Relaxed point defects in Al3BN4 (Cm)

Each is one defect in a periodic cell, named by the atoms that it adds and removes. Nearby atoms may have rearranged, and its site needn't be the most stable one. Unless it was free, the lattice is the bulk crystal's, which may come from another functional.

One interstitial H atom (Al36B12HN48, charge +1), loosely relaxed in r2SCAN:
97
Lattice="4.7985 0 -9.1601 2.3992 8.9788 -4.58 10.8355 0 0.0011" pbc="T T T"
N 9.648 8.934 -12.476
N 15.096 6.93 -12.352
N 6.866 5.927 -12.029
N 12.241 7.512 -11.944
N 6.736 8.927 -11.948
Al 11.302 6.003 -11.597
Al 16.686 7.363 -11.577
Al 13.855 4.475 -11.203
Al 8.448 5.916 -11.185
Al 13.854 7.36 -11.12
Al 8.346 8.935 -11.046
N 14.409 8.915 -10.266
N 13.853 3.032 -9.996
N 8.428 4.448 -9.995
N 8.385 1.542 -9.9
N 13.797 5.9 -9.914
N 8.484 7.357 -9.941
N 5.748 1.494 -9.691
N 11.16 2.996 -9.7
N 5.753 4.462 -9.711
N 11.211 5.911 -9.668
N 5.913 7.325 -9.663
H 13.856 8.9 -9.404
Al 10.124 1.53 -9.165
Al 15.593 2.989 -9.21
Al 10.132 4.452 -9.192
Al 15.58 5.942 -9.174
Al 4.785 0.008 -9.132
B 12.581 0.471 -9.104
B 12.581 5.543 -9.128
B 7.252 6.968 -9.131
Al 10.24 7.423 -9.103
Al 5.199 8.958 -9.127
B 12.602 3.008 -8.974
B 7.181 4.393 -8.974
B 7.164 1.58 -8.939
N 12.694 1.614 -8.054
N 7.251 2.994 -8
N 12.669 4.442 -8.036
N 7.276 5.896 -8.014
N 12.566 7.964 -7.662
N 9.823 1.481 -7.376
N 4.393 3.002 -7.448
N 9.804 4.486 -7.423
N 4.335 6.041 -7.416
N 9.73 7.522 -7.363
Al 14.316 1.507 -6.978
Al 8.876 2.987 -6.981
Al 14.306 4.497 -6.996
Al 8.874 5.972 -6.956
Al 14.254 7.572 -6.963
Al 8.878 0.001 -6.924
Al 11.464 1.494 -6.581
Al 5.976 2.995 -6.547
Al 11.394 4.488 -6.538
Al 5.956 6.032 -6.534
Al 11.282 7.553 -6.37
N 6.05 1.51 -5.392
N 11.473 2.965 -5.431
N 6.038 4.511 -5.437
N 11.48 5.973 -5.396
N 6.103 7.527 -5.385
N 3.453 1.583 -5.113
N 8.766 2.997 -5.121
N 3.368 4.496 -5.133
N 8.785 5.973 -5.092
N 3.388 7.511 -5.08
N 8.764 0.014 -4.993
Al 7.742 1.546 -4.614
Al 13.211 2.996 -4.628
Al 7.771 4.502 -4.635
Al 13.239 5.99 -4.634
Al 7.874 7.509 -4.564
B 10.202 2.995 -4.382
B 4.808 4.499 -4.385
B 4.812 1.639 -4.285
B 10.227 5.856 -4.276
B 4.809 7.499 -4.322
B 9.798 0.145 -3.888
N 10.311 4.338 -3.477
N 10.256 1.552 -3.427
N 4.888 3.148 -3.44
N 4.911 6.021 -3.435
N 4.806 0.473 -3.212
N 2.035 0.002 -2.89
N 2.005 2.959 -2.861
N 7.437 4.514 -2.856
N 7.443 1.541 -2.834
Al 6.419 0.095 -2.421
Al 11.912 1.472 -2.435
Al 6.483 3.031 -2.421
Al 11.919 4.463 -2.446
Al 3.6 2.968 -1.995
Al 3.569 0.081 -1.891
Al 9.013 1.558 -1.944
N 9.004 0.115 -0.711
N 6.422 0.096 -0.48

One interstitial H atom (Al36B12HN48, charge -1), loosely relaxed in r2SCAN:
97
Lattice="4.7985 0 -9.1601 2.3992 8.9788 -4.58 10.8355 0 0.0011" pbc="T T T"
N 15.145 8.062 -12.313
N 6.869 6.135 -11.991
N 12.357 7.378 -12.003
N 9.693 7.981 -12.02
Al 11.277 5.969 -11.613
Al 16.75 7.625 -11.543
Al 11.29 8.775 -11.538
Al 8.5 6.133 -11.161
Al 13.822 4.55 -11.115
Al 13.905 7.471 -11.1
Al 8.418 8.884 -11.008
N 8.449 1.633 -9.985
N 8.461 4.59 -10.014
N 13.839 3.062 -9.949
N 13.85 5.983 -9.908
N 13.82 8.918 -9.875
N 8.377 7.47 -9.794
N 5.767 1.628 -9.707
N 11.174 2.99 -9.688
N 5.774 4.566 -9.685
N 11.193 5.948 -9.691
N 5.766 7.503 -9.64
N 11.237 8.864 -9.63
Al 4.875 0.064 -9.177
Al 10.178 1.49 -9.192
Al 15.59 3.077 -9.205
Al 10.17 4.476 -9.214
Al 15.607 6.019 -9.157
Al 10.161 7.419 -9.15
B 7.193 1.865 -8.976
B 12.606 5.827 -8.985
B 12.607 8.574 -9.031
B 12.609 3.016 -8.937
B 7.205 4.581 -8.939
B 7.172 7.404 -8.883
B 12.657 0.123 -8.83
H 7.242 1.04 -8.108
N 7.283 3.23 -8.051
N 12.685 1.685 -7.989
N 12.684 4.544 -7.989
N 7.255 6.022 -7.949
N 12.687 7.555 -7.903
N 4.523 0.103 -7.409
N 9.746 1.379 -7.417
N 4.418 3.035 -7.428
N 9.827 4.455 -7.431
N 4.409 6.035 -7.384
N 9.821 7.473 -7.367
Al 14.322 1.535 -6.994
Al 8.882 2.955 -7.036
Al 14.315 4.523 -6.996
Al 8.893 5.962 -7
Al 14.325 7.537 -6.936
Al 11.398 1.384 -6.57
Al 6.02 2.979 -6.573
Al 11.419 4.445 -6.555
Al 6.003 5.995 -6.489
Al 11.402 7.521 -6.461
N 6.127 1.477 -5.407
N 11.441 2.902 -5.419
N 6.094 4.442 -5.431
N 11.475 5.934 -5.388
N 6.111 7.479 -5.335
N 3.37 1.493 -5.103
N 8.823 2.911 -5.136
N 3.345 4.467 -5.148
N 8.843 5.906 -5.117
N 3.41 7.484 -5.061
Al 2.39 0.01 -4.554
Al 7.843 1.421 -4.588
Al 13.208 2.99 -4.626
Al 7.815 4.422 -4.611
Al 2.412 5.99 -4.594
Al 7.902 7.458 -4.6
B 10.213 2.645 -4.496
B 10.234 5.681 -4.468
B 4.833 4.389 -4.38
B 4.801 1.488 -4.305
B 4.832 7.229 -4.199
N 4.897 2.947 -3.454
N 4.9 5.687 -3.502
N 4.845 0.111 -3.309
N 10.29 1.892 -3.26
N 10.319 4.968 -3.219
N 2.019 3.129 -2.866
N 1.982 0.086 -2.785
N 7.454 1.474 -2.827
N 7.442 4.452 -2.847
Al 6.485 0.009 -2.376
Al 11.916 1.64 -2.404
Al 6.504 2.965 -2.416
Al 11.953 4.654 -2.389
Al 3.617 3.09 -2
Al 3.57 0.059 -1.856
Al 9.031 1.572 -1.916
N 9.136 0.063 -0.782
N 6.42 0.023 -0.499

One interstitial H atom (Al36B12HN48, charge -3), loosely relaxed in r2SCAN:
97
Lattice="4.7985 0 -9.1601 2.3992 8.9788 -4.58 10.8355 0 0.0011" pbc="T T T"
N 9.687 8.751 -12.644
N 15.078 7.794 -12.464
N 6.853 6.019 -11.953
N 12.238 7.471 -11.983
Al 16.686 7.51 -11.579
Al 11.277 8.977 -11.626
Al 11.316 5.971 -11.529
Al 8.429 8.969 -11.151
Al 8.426 5.994 -11.053
Al 13.829 7.498 -11.071
Al 13.821 4.544 -11.017
N 13.938 2.973 -9.977
N 8.527 7.53 -9.984
N 8.477 4.492 -9.901
N 13.863 6.014 -9.86
N 5.765 1.397 -9.718
N 11.192 2.965 -9.687
N 11.221 5.974 -9.651
N 5.782 7.512 -9.706
N 5.824 4.508 -9.62
Al 10.164 1.486 -9.234
Al 4.858 2.961 -9.182
Al 10.255 4.479 -9.169
Al 4.812 6 -9.167
Al 10.29 7.496 -9.152
Al 15.582 8.967 -9.215
B 7.194 1.143 -9.002
B 7.246 7.558 -8.951
B 12.624 0.038 -8.863
B 12.659 2.945 -8.89
B 7.212 4.744 -8.781
B 12.653 5.928 -8.802
H 7.253 1.975 -8.163
N 7.326 6.271 -8.073
N 12.697 1.541 -8.016
N 12.738 4.3 -7.981
N 12.689 6.924 -7.658
N 9.721 1.564 -7.49
N 4.437 0.007 -7.431
N 4.462 2.952 -7.405
N 7.26 3.976 -7.436
N 9.931 4.526 -7.405
N 4.52 5.895 -7.389
N 9.841 7.483 -7.39
N 4.374 8.887 -7.439
Al 14.31 1.482 -6.983
Al 8.845 3.129 -6.971
Al 14.338 4.451 -6.979
Al 8.889 5.961 -7.006
Al 14.321 7.34 -6.957
Al 8.912 8.977 -6.973
Al 11.35 1.518 -6.575
Al 6.142 5.822 -6.552
Al 5.997 8.869 -6.581
Al 11.489 4.482 -6.507
Al 5.982 3.094 -6.416
Al 11.4 7.379 -6.443
N 11.498 0.036 -5.444
N 6.038 1.499 -5.413
N 11.537 2.973 -5.429
N 6.106 7.385 -5.415
N 11.48 8.952 -5.4
N 11.433 5.92 -5.263
N 8.769 0.042 -5.168
N 6.006 4.476 -5.189
N 3.377 1.485 -5.082
N 8.783 2.951 -5.11
N 3.375 4.464 -5.071
N 8.812 5.938 -5.086
N 3.393 7.409 -5.087
B 10.203 0.661 -4.786
B 10.208 2.334 -4.764
Al 7.748 1.492 -4.636
Al 13.212 2.979 -4.578
Al 7.836 4.449 -4.552
Al 13.218 5.948 -4.567
Al 7.848 7.451 -4.594
Al 13.208 8.913 -4.628
B 4.783 1.455 -4.344
B 4.801 4.504 -4.266
B 10.22 5.785 -4.321
B 4.824 7.382 -4.35
N 4.897 0.039 -3.432
N 10.306 1.475 -3.379
N 4.84 2.963 -3.315
N 4.881 5.943 -3.342
N 10.282 4.932 -3.125
N 7.436 1.493 -2.849
N 1.955 2.999 -2.805
N 7.447 4.47 -2.779
Al 11.905 1.439 -2.425
Al 6.49 2.98 -2.387
Al 11.903 4.552 -2.353
Al 9.042 1.48 -1.963
Al 3.544 2.973 -1.881
N 3.635 1.381 -0.878
N 6.379 0.003 -0.519

One interstitial H atom (Al36B12HN48, charge -2, atomic moments summing to 0.5 μB), loosely relaxed in r2SCAN:
97
Lattice="4.7985 0 -9.1601 2.3992 8.9788 -4.58 10.8355 0 0.0011" pbc="T T T"
N 9.695 8.747 -12.643
N 15.077 7.935 -12.361
N 6.834 6.036 -11.954
N 12.239 7.463 -11.981
Al 16.686 7.543 -11.569
Al 11.284 8.965 -11.626
Al 11.309 5.966 -11.533
Al 8.437 8.971 -11.153
Al 8.415 6.003 -11.057
Al 13.82 7.524 -11.058
Al 13.816 4.553 -11.03
N 13.945 2.983 -9.995
N 8.531 7.537 -9.983
N 8.471 4.497 -9.909
N 13.877 6.029 -9.876
N 5.762 1.401 -9.725
N 11.191 2.967 -9.689
N 11.223 5.977 -9.654
N 5.783 7.522 -9.699
N 5.824 4.513 -9.624
Al 10.162 1.485 -9.23
Al 4.861 2.967 -9.188
Al 10.248 4.483 -9.185
Al 4.82 6.008 -9.164
Al 15.585 8.974 -9.211
Al 10.282 7.488 -9.144
B 7.198 1.142 -9
B 12.666 2.967 -8.906
B 7.242 7.566 -8.947
B 12.625 0.063 -8.838
B 7.214 4.748 -8.786
B 12.652 5.932 -8.807
H 7.249 1.969 -8.151
N 7.321 6.271 -8.075
N 12.721 1.589 -8.037
N 12.747 4.32 -7.993
N 12.682 6.954 -7.674
N 9.743 1.552 -7.463
N 4.459 0.017 -7.437
N 4.467 2.961 -7.414
N 7.274 3.976 -7.434
N 9.933 4.515 -7.418
N 4.516 5.904 -7.389
N 9.832 7.474 -7.382
N 4.369 8.891 -7.438
Al 14.332 1.485 -6.994
Al 8.854 3.122 -6.98
Al 14.347 4.455 -6.983
Al 8.879 5.945 -7.019
Al 14.317 7.342 -6.954
Al 8.906 8.972 -6.964
Al 11.409 1.503 -6.644
Al 6.135 5.83 -6.553
Al 5.999 8.867 -6.575
Al 11.495 4.464 -6.539
Al 5.984 3.095 -6.429
Al 11.391 7.368 -6.437
N 11.441 0.079 -5.406
N 6.047 1.505 -5.417
N 11.49 2.932 -5.428
N 6.119 7.38 -5.411
N 11.489 8.945 -5.398
N 11.427 5.877 -5.276
N 5.994 4.472 -5.198
N 8.792 0.049 -5.143
N 3.369 1.487 -5.096
N 8.804 2.935 -5.102
N 3.359 4.458 -5.078
N 8.828 5.9 -5.088
N 3.395 7.404 -5.087
B 10.19 0.518 -4.668
B 10.207 2.48 -4.665
Al 7.735 1.489 -4.625
Al 13.211 2.972 -4.579
Al 7.803 4.438 -4.562
Al 13.217 5.946 -4.564
Al 7.872 7.438 -4.587
Al 13.219 8.91 -4.63
B 10.212 5.624 -4.398
B 4.782 1.465 -4.338
B 4.791 4.495 -4.271
B 4.83 7.371 -4.347
N 4.894 0.045 -3.431
N 10.299 1.488 -3.439
N 4.832 2.952 -3.325
N 4.873 5.936 -3.346
N 10.283 4.868 -3.169
N 7.435 1.489 -2.843
N 1.949 3.001 -2.81
N 7.44 4.465 -2.788
Al 11.916 1.442 -2.423
Al 6.482 2.977 -2.388
Al 11.911 4.559 -2.35
Al 9.027 1.477 -1.947
Al 3.541 2.973 -1.881
N 3.634 1.383 -0.869
N 6.386 0.003 -0.507

One interstitial H atom (Al36B12HN48, atomic moments summing to 0.6 μB), loosely relaxed in r2SCAN:
97
Lattice="4.7985 0 -9.1601 2.3992 8.9788 -4.58 10.8355 0 0.0011" pbc="T T T"
N 15.124 8.048 -12.322
N 9.717 8.458 -12.291
N 6.832 6.109 -11.988
N 12.319 7.383 -11.982
Al 11.319 5.931 -11.568
Al 16.727 7.616 -11.553
Al 11.366 8.83 -11.499
Al 13.821 4.551 -11.095
Al 8.412 6.017 -11.112
Al 13.897 7.472 -11.099
Al 8.392 8.913 -11.004
N 8.456 4.539 -9.98
N 13.849 3.062 -9.943
N 13.861 5.996 -9.908
N 8.433 7.45 -9.878
N 13.815 8.924 -9.879
N 5.774 1.622 -9.704
N 11.179 2.999 -9.678
N 5.775 4.557 -9.677
N 11.194 5.954 -9.675
N 5.791 7.507 -9.65
N 11.232 8.867 -9.622
Al 4.852 0.064 -9.184
Al 10.188 1.501 -9.189
Al 15.588 3.074 -9.192
Al 10.185 4.475 -9.192
Al 15.618 6.025 -9.159
B 7.191 1.896 -9.055
Al 10.178 7.414 -9.132
B 12.614 8.588 -9.032
B 12.618 3.025 -8.924
B 7.196 4.559 -8.941
B 12.623 5.9 -8.93
B 7.191 7.418 -8.91
B 12.644 0.132 -8.828
H 7.263 0.47 -8.247
N 12.692 1.676 -7.988
N 7.278 3.151 -8.033
N 12.689 4.538 -7.966
N 7.27 6.018 -7.959
N 12.684 7.479 -7.937
N 4.502 0.093 -7.411
N 9.776 1.408 -7.413
N 4.416 3.04 -7.413
N 9.819 4.458 -7.417
N 4.418 6.032 -7.387
N 9.816 7.474 -7.365
Al 14.32 1.538 -6.992
Al 8.886 2.955 -7.022
Al 14.32 4.53 -6.976
Al 8.894 5.965 -6.987
Al 14.326 7.527 -6.946
Al 11.42 1.407 -6.562
Al 6.007 2.99 -6.543
Al 11.414 4.446 -6.543
Al 6.009 6.004 -6.498
Al 11.394 7.51 -6.456
N 6.112 1.484 -5.388
N 11.447 2.91 -5.403
N 6.089 4.472 -5.401
N 11.464 5.935 -5.375
N 6.097 7.486 -5.344
N 3.375 1.501 -5.1
N 8.823 2.91 -5.127
N 3.37 4.497 -5.109
N 8.838 5.915 -5.105
N 3.402 7.493 -5.071
Al 2.394 0.009 -4.563
Al 7.84 1.427 -4.575
Al 13.222 3.002 -4.614
Al 7.826 4.426 -4.598
Al 13.234 6.003 -4.586
Al 7.889 7.459 -4.587
B 10.215 2.639 -4.494
B 10.226 5.676 -4.464
B 4.827 4.455 -4.356
B 4.81 1.494 -4.331
B 4.839 7.317 -4.263
N 4.894 2.997 -3.428
N 4.9 5.86 -3.42
N 4.863 0.074 -3.344
N 10.28 1.835 -3.281
N 10.3 4.932 -3.234
N 2.013 3.111 -2.857
N 1.98 0.076 -2.796
N 7.442 1.475 -2.82
N 7.447 4.441 -2.838
Al 6.486 0.006 -2.367
Al 11.903 1.622 -2.414
Al 6.5 2.965 -2.4
Al 11.921 4.62 -2.394
Al 3.613 3.067 -1.995
Al 3.578 0.047 -1.888
Al 9.024 1.573 -1.915
N 9.129 0.058 -0.79
N 3.657 1.61 -0.833
N 6.406 0.023 -0.493

One interstitial Ag atom (AgAl36B12N48, charge +1), loosely relaxed in r2SCAN:
97
Lattice="4.7985 0 -9.1601 2.3992 8.9788 -4.58 10.8355 0 0.0011" pbc="T T T"
N 15.105 7.381 -12.605
N 9.806 8.442 -12.512
N 6.774 5.917 -12.065
N 12.293 7.471 -11.999
N 6.867 8.942 -11.991
Al 11.293 6.021 -11.607
Al 16.726 7.445 -11.64
Al 11.289 8.921 -11.533
Al 8.562 8.902 -11.387
Al 8.412 5.903 -11.283
Al 13.807 4.476 -11.187
Al 13.847 7.478 -11.112
N 8.415 4.505 -10.04
N 13.852 5.955 -10.02
N 8.423 7.291 -10.021
N 13.797 3.042 -9.946
N 13.899 8.899 -9.856
N 8.356 1.628 -9.767
N 11.19 3.07 -9.705
N 5.728 4.481 -9.713
N 11.164 5.99 -9.722
N 5.797 7.387 -9.725
N 5.785 1.581 -9.633
N 11.293 8.9 -9.64
Al 15.532 3.021 -9.162
Al 10.128 4.542 -9.239
Al 15.539 5.94 -9.224
B 7.172 6.961 -9.204
Al 10.218 7.481 -9.19
Al 10.215 1.567 -9.095
B 7.129 1.993 -9.06
B 12.573 3.379 -9.132
Al 4.801 8.922 -9.133
B 7.167 4.497 -8.995
B 12.605 6.008 -8.977
B 12.62 0.027 -8.78
B 12.646 8.794 -8.806
N 7.232 3.177 -8.072
N 12.67 4.496 -8.059
N 7.26 5.931 -8.081
N 12.68 7.292 -8.008
N 12.683 1.097 -7.666
N 9.774 4.531 -7.47
N 4.388 5.944 -7.455
N 4.365 2.929 -7.384
N 9.74 7.617 -7.422
N 4.473 8.905 -7.364
N 9.782 1.504 -7.342
Al 8.846 3.013 -7.006
Al 14.292 4.454 -7.008
Al 8.885 6.054 -7.039
Al 14.294 7.44 -6.991
Al 14.314 1.414 -6.894
Al 6.015 2.979 -6.586
Al 11.378 4.54 -6.622
Al 5.978 5.978 -6.592
Al 11.414 7.612 -6.585
Al 11.364 1.415 -6.41
N 6.694 1.446 -5.908
N 6.064 4.477 -5.462
N 11.408 6.065 -5.47
N 11.442 3.076 -5.417
N 6.114 7.422 -5.431
N 3.307 4.501 -5.158
N 8.81 6.069 -5.152
N 8.883 3.133 -5.123
N 3.352 7.465 -5.129
N 3.369 1.535 -4.935
Al 8.068 1.514 -4.65
Al 13.162 6.004 -4.675
Al 13.135 3.049 -4.609
Al 7.787 4.554 -4.642
B 10.201 6.344 -4.572
Al 7.8 7.533 -4.599
Ag 5.493 0.173 -4.536
B 10.226 3.408 -4.519
B 4.784 4.54 -4.403
B 4.855 7.326 -4.325
B 4.384 1.863 -3.815
N 4.891 5.876 -3.524
N 4.826 3.237 -3.436
N 10.313 4.189 -3.302
N 10.279 0.919 -3.106
N 7.489 1.593 -2.902
N 7.411 4.522 -2.882
N 2.006 2.902 -2.829
N 4.766 0.884 -2.724
Al 6.482 3.027 -2.468
Al 11.882 1.393 -2.404
Al 11.906 4.409 -2.413
Al 6.529 0.202 -2.228
Al 9.008 1.47 -1.898
Al 3.584 2.986 -1.918
Al 3.475 0.076 -1.668
N 9.017 0.031 -0.7
N 6.395 0.072 -0.407
Al 10.834 0.013 -0.046

One interstitial Ag atom (AgAl36B12N48, charge +3), loosely relaxed in r2SCAN:
97
Lattice="4.7985 0 -9.1601 2.3992 8.9788 -4.58 10.8355 0 0.0011" pbc="T T T"
Al 18.015 8.977 -13.731
B 14.988 8.963 -13.446
N 15.079 7.555 -12.494
N 9.643 8.435 -12.256
N 6.794 5.953 -11.962
N 12.295 7.407 -11.901
Al 11.307 5.932 -11.54
Al 16.706 7.481 -11.54
Al 11.296 8.812 -11.472
Al 13.852 4.431 -11.127
Al 8.379 5.979 -11.082
Al 13.872 7.465 -11.009
Al 8.332 8.911 -10.954
N 8.472 4.493 -9.953
N 13.799 2.992 -9.884
N 13.842 5.907 -9.909
N 8.427 7.403 -9.863
N 5.784 1.501 -9.796
N 11.157 2.962 -9.656
N 5.763 4.498 -9.651
N 5.764 7.436 -9.668
N 11.243 5.896 -9.633
N 11.1 8.863 -9.628
Al 10.154 1.481 -9.227
Al 15.594 3.006 -9.221
Al 10.176 4.442 -9.141
B 12.615 5.528 -9.107
Al 15.601 5.982 -9.147
Al 10.15 7.361 -9.12
B 12.429 8.575 -9.061
B 12.582 2.927 -8.908
B 7.202 4.571 -8.856
B 7.257 7.269 -8.808
Ag 7.308 1.447 -8.316
N 12.695 4.482 -7.976
N 7.283 5.939 -7.966
N 12.593 1.526 -7.895
N 7.3 3.45 -7.792
N 7.192 8.53 -7.812
N 12.734 8.063 -7.73
N 4.405 0.032 -7.365
N 9.592 1.472 -7.444
N 4.402 3.005 -7.433
N 9.894 4.506 -7.371
N 4.381 6.078 -7.379
N 9.852 7.448 -7.36
Al 14.272 1.52 -6.982
Al 14.322 4.525 -6.972
Al 8.853 8.903 -6.952
Al 8.91 3.112 -6.875
Al 8.916 5.966 -6.924
Al 14.345 7.582 -6.876
Al 11.286 1.519 -6.498
Al 5.979 3.118 -6.53
Al 11.458 4.524 -6.477
Al 5.995 6.016 -6.5
Al 11.398 7.584 -6.429
Al 6.105 8.813 -6.346
N 6.1 1.591 -5.367
N 6.02 4.555 -5.366
N 11.487 6.03 -5.367
N 11.264 0.046 -5.287
N 11.476 2.987 -5.321
N 6.042 7.41 -5.222
N 3.525 1.636 -5.066
N 3.348 4.509 -5.083
N 8.804 5.975 -5.063
N 8.75 8.959 -5.054
N 8.78 3.051 -5.05
N 3.381 7.481 -5.03
B 4.901 2.024 -4.564
Al 7.759 4.517 -4.584
Al 13.202 6.001 -4.57
Al 7.878 1.512 -4.525
Al 2.384 3.023 -4.55
Al 7.848 7.442 -4.508
B 4.816 4.572 -4.343
B 10.233 5.976 -4.334
Al 3.263 0.033 -4.232
B 10.15 3.188 -4.211
B 4.788 7.316 -4.194
Al 11.443 0.94 -3.587
N 4.951 3.114 -3.487
N 10.321 4.629 -3.404
N 4.869 5.875 -3.363
N 10.131 2.052 -3.192
N 7.369 1.428 -2.795
N 7.45 4.455 -2.809
N 2.077 0.23 -2.703
N 2.023 2.814 -2.719
Al 6.534 2.969 -2.381
Al 11.922 4.434 -2.353
Al 3.726 3.119 -2.036
Al 8.966 1.53 -1.86
B 2.061 1.568 -1.766
N 3.756 1.524 -1.166
N 9.031 0.055 -0.69

One interstitial Ag atom (AgAl36B12N48, charge -1), loosely relaxed in r2SCAN:
97
Lattice="4.7985 0 -9.1601 2.3992 8.9788 -4.58 10.8355 0 0.0011" pbc="T T T"
Al 7.318 8.954 -13.702
B 15.045 8.497 -13.312
N 15.088 7.036 -12.734
N 9.702 6.404 -12.4
N 6.786 5.989 -12.018
N 12.277 7.642 -11.969
N 6.98 8.876 -11.944
Al 16.612 7.529 -11.624
Al 11.326 6.166 -11.532
Al 13.828 4.652 -11.202
Al 8.383 6.07 -11.155
Al 13.921 7.68 -11.133
N 13.918 3.201 -10.037
N 8.436 4.566 -10.015
N 13.886 6.133 -10.026
N 8.431 7.464 -9.878
N 8.478 1.586 -9.846
N 11.155 3.181 -9.761
N 5.769 4.505 -9.691
N 11.181 6.113 -9.676
N 5.818 7.425 -9.661
N 13.809 8.972 -9.693
N 5.805 1.523 -9.631
Al 15.641 3.008 -9.18
Al 10.151 4.619 -9.234
Al 15.572 5.977 -9.212
Al 10.258 1.563 -9.148
B 12.613 3.624 -9.109
B 7.189 7.13 -9.091
Al 10.193 7.55 -9.114
Al 4.805 8.925 -9.09
B 7.21 4.503 -8.958
B 12.627 6.184 -8.928
B 7.258 1.674 -8.772
Ag 12.744 1.934 -8.175
N 12.721 4.836 -8.112
N 7.312 3.201 -8.011
N 7.284 5.989 -8.028
N 12.671 7.536 -7.912
N 7.321 0.664 -7.612
N 9.85 4.521 -7.456
N 9.965 1.578 -7.359
N 4.448 2.899 -7.399
N 4.404 5.95 -7.43
N 9.808 7.552 -7.346
N 4.431 8.959 -7.312
N 12.777 0.085 -7.229
Al 14.302 4.423 -7.057
Al 8.931 3.025 -6.983
Al 8.912 6.011 -7.009
Al 14.316 7.461 -6.976
Al 8.929 0.151 -6.907
Al 3.654 1.319 -6.74
Al 6.082 2.869 -6.569
Al 11.47 4.412 -6.631
Al 6.003 5.945 -6.573
Al 11.418 7.473 -6.472
Al 6.084 0.043 -6.403
Al 11.419 1.409 -6.273
N 11.515 5.882 -5.476
N 6.006 4.41 -5.43
N 6.062 7.414 -5.369
N 11.449 3.005 -5.305
N 11.551 8.938 -5.278
N 6.016 1.501 -5.225
N 8.729 5.927 -5.182
N 8.775 3.004 -5.09
N 3.389 4.393 -5.145
N 3.44 7.39 -5.094
N 8.788 0.047 -5.014
N 8.862 8.964 -4.979
N 3.41 1.442 -4.934
Al 13.19 2.933 -4.577
B 4.781 4.097 -4.576
Al 7.755 4.484 -4.633
Al 13.211 5.916 -4.619
Al 7.837 7.461 -4.567
Al 7.81 1.525 -4.523
B 4.821 7.127 -4.48
B 10.244 5.803 -4.433
B 10.214 3.037 -4.311
B 10.207 0.003 -4.198
B 4.818 1.464 -4.169
N 10.295 4.43 -3.463
N 4.874 3.133 -3.414
N 10.279 1.513 -3.274
N 4.894 0.399 -3.068
N 7.401 4.631 -2.87
N 2.021 2.984 -2.803
N 7.468 1.594 -2.741
Al 6.5 3.108 -2.443
Al 11.912 4.485 -2.413
Al 6.521 0.101 -2.285
Al 11.921 1.491 -2.345
Al 3.617 3.028 -1.927
Al 3.596 0.076 -1.804
Al 9.04 1.541 -1.842

One interstitial Ag atom (AgAl36B12N48, charge -3), loosely relaxed in r2SCAN:
97
Lattice="4.7985 0 -9.1601 2.3992 8.9788 -4.58 10.8355 0 0.0011" pbc="T T T"
N 9.737 8.723 -12.652
N 15.075 7.875 -12.37
N 6.774 6.031 -11.981
N 12.235 7.407 -12.004
Al 11.29 5.923 -11.552
Al 16.705 7.587 -11.589
Al 11.338 8.917 -11.558
Al 13.837 4.45 -11.1
Al 8.393 5.97 -11.112
Al 13.81 7.533 -11.084
N 8.721 4.415 -10.22
N 8.489 7.538 -10.088
N 13.966 2.945 -9.962
N 13.877 5.989 -10.007
N 13.86 8.971 -9.891
N 5.739 7.566 -9.76
N 5.799 1.39 -9.708
N 11.208 5.96 -9.695
N 11.198 8.914 -9.68
N 11.278 2.92 -9.637
N 5.788 4.601 -9.561
Al 10.265 4.423 -9.255
Al 10.324 1.402 -9.158
Al 4.822 2.97 -9.163
Al 15.552 6.099 -9.2
Al 10.182 7.433 -9.215
B 7.319 0.949 -9.067
B 7.22 7.659 -9.044
B 12.636 5.967 -8.922
B 12.656 3.037 -8.796
B 12.641 8.877 -8.815
B 6.819 5.107 -8.519
Ag 7.371 2.767 -8.361
N 7.239 6.463 -8.163
N 7.337 8.959 -8.097
N 12.733 4.58 -8.031
N 12.703 7.33 -8.009
N 12.76 1.961 -7.731
N 9.866 4.427 -7.492
N 4.459 0.086 -7.436
N 9.948 1.396 -7.376
N 4.513 3.048 -7.375
N 4.423 5.987 -7.406
N 9.792 7.363 -7.445
N 4.482 8.918 -7.431
N 7.066 4.48 -7.215
Al 8.732 5.831 -7.077
Al 14.31 4.497 -6.988
Al 14.303 7.475 -6.99
Al 8.921 8.899 -7.03
Al 14.354 1.58 -6.942
Al 9.112 2.923 -6.808
Al 6.072 0.072 -6.593
Al 11.438 4.464 -6.563
Al 11.4 7.402 -6.593
Al 6.094 8.829 -6.633
Al 6.027 5.894 -6.507
Al 11.512 1.517 -6.441
Al 5.993 3.109 -6.311
N 11.501 5.954 -5.453
N 6.141 1.506 -5.354
N 6.097 7.387 -5.413
N 11.53 3.025 -5.344
N 11.411 8.832 -5.332
N 8.757 5.884 -5.157
N 3.407 1.519 -5.073
N 5.893 4.533 -5.119
N 3.36 7.45 -5.117
N 8.84 8.849 -5.121
N 8.812 3.009 -5.011
N 3.355 4.551 -5.047
B 10.198 5.319 -4.773
B 10.249 3.664 -4.672
Al 13.22 0.041 -4.623
Al 7.909 1.462 -4.552
Al 7.715 4.463 -4.584
Al 13.136 6.011 -4.6
Al 7.834 7.377 -4.608
Al 13.183 8.932 -4.628
Al 2.42 3.002 -4.545
B 10.207 8.573 -4.451
B 4.708 4.851 -4.396
B 4.824 7.404 -4.359
B 4.859 1.434 -4.248
N 4.839 6.037 -3.414
N 10.34 4.522 -3.307
N 4.91 2.583 -3.236
N 10.287 0.947 -3.127
N 7.481 1.414 -2.793
N 1.986 2.952 -2.764
N 7.417 4.412 -2.793
Al 11.894 1.393 -2.424
Al 6.498 2.883 -2.36
Al 11.949 4.507 -2.33
Al 3.655 2.845 -1.952
Al 9.035 1.375 -1.867
N 3.779 1.254 -0.867
